Relaxed point defects in Sr2VO3 (P-3m1)

Each is one defect in a periodic cell, named by the atoms that it adds and removes. Nearby atoms may have rearranged, and its site needn't be the most stable one. Unless it was free, the lattice is the bulk crystal's, which may come from another functional.

One O vacancy (O47Sr32V16), relaxed in r2SCAN+U:
95
Lattice="0 -11.9669 -0.0052 6.8947 -5.9799 8.3011 0 -11.9598 16.6021" pbc="T T T"
O 0.008 -7.973 1.077
O 0.005 -1.989 1.08
Sr 1.719 -12.963 2.599
Sr 1.726 -6.976 2.601
O 1.721 -14.95 4.148
O 1.716 -8.975 4.147
O 0 -5.972 4.147
O 3.444 -5.983 4.152
Sr 1.756 -10.985 5.649
Sr 3.453 -13.965 5.686
Sr 3.44 -7.979 5.697
Sr 1.727 -4.973 5.693
O 3.459 -15.954 7.216
O 0.01 -15.95 7.217
O 1.726 -12.967 7.218
O 5.164 -12.965 7.216
O 3.466 -9.979 7.22
O 1.718 -6.969 7.219
O 5.16 -6.98 7.219
V 1.744 -14.955 8.299
V 5.19 -14.956 8.296
V 0 -11.971 8.311
V 3.433 -11.966 8.298
V 6.876 -11.964 8.299
V 1.758 -8.982 8.313
V 5.189 -8.973 8.301
V 3.428 -5.978 8.3
V 6.874 -5.979 8.299
O 1.715 -16.945 9.379
O 5.161 -16.946 9.377
O 0.008 -13.96 9.384
O 3.458 -13.957 9.38
O 1.725 -10.97 9.384
O 5.164 -10.963 9.382
O 0.012 -7.963 9.384
O 3.46 -7.968 9.385
Sr 1.721 -18.943 10.904
Sr 5.17 -18.942 10.902
Sr 3.443 -15.95 10.902
Sr 6.892 -15.948 10.9
Sr 1.725 -12.963 10.917
Sr 5.168 -12.956 10.903
Sr 3.449 -9.968 10.916
Sr 6.894 -9.963 10.911
O 5.169 -20.929 12.448
O 3.441 -17.946 12.448
O 6.894 -17.935 12.449
O 5.173 -14.954 12.445
O 0.001 -11.963 12.448
O 1.721 -8.973 12.448
O 1.723 -14.955 12.452
O 3.452 -11.962 12.454
Sr 3.439 -19.944 13.99
Sr 6.894 -19.928 13.997
Sr 5.136 -16.965 13.96
Sr 1.714 -16.948 13.992
Sr 3.453 -13.958 13.999
Sr 6.894 -13.913 13.961
Sr 1.721 -10.966 13.99
Sr 5.168 -10.951 13.996
O 0.008 -21.936 15.515
O 3.452 -21.933 15.518
O 5.155 -18.951 15.52
O 1.71 -18.945 15.517
O 3.437 -15.956 15.52
O 0.007 -15.95 15.522
O 1.712 -12.959 15.52
O 5.155 -12.941 15.522
V 3.426 -23.921 16.597
V 1.739 -20.935 16.597
V 5.188 -20.932 16.599
V 3.429 -17.943 16.599
V 1.738 -14.952 16.602
V 5.179 -14.945 16.591
V 6.877 -11.959 16.601
O 1.712 -22.924 17.679
O 5.16 -22.923 17.68
O 3.454 -19.936 17.681
O 5.155 -16.953 17.686
O 1.71 -16.944 17.683
O 3.442 -13.946 17.693
Sr 5.17 -24.925 19.201
Sr 3.449 -21.928 19.201
Sr 6.893 -21.934 19.21
Sr 5.169 -18.941 19.213
Sr 3.445 -15.947 19.208
Sr 6.89 -15.947 19.195
O 3.45 -23.925 20.749
O 6.893 -23.928 20.749
O 5.169 -14.952 20.749
O 5.166 -20.936 20.753
Sr 6.893 -25.923 22.285
Sr 5.179 -22.928 22.292
Sr 6.893 -19.935 22.293
Sr 5.171 -16.947 22.289
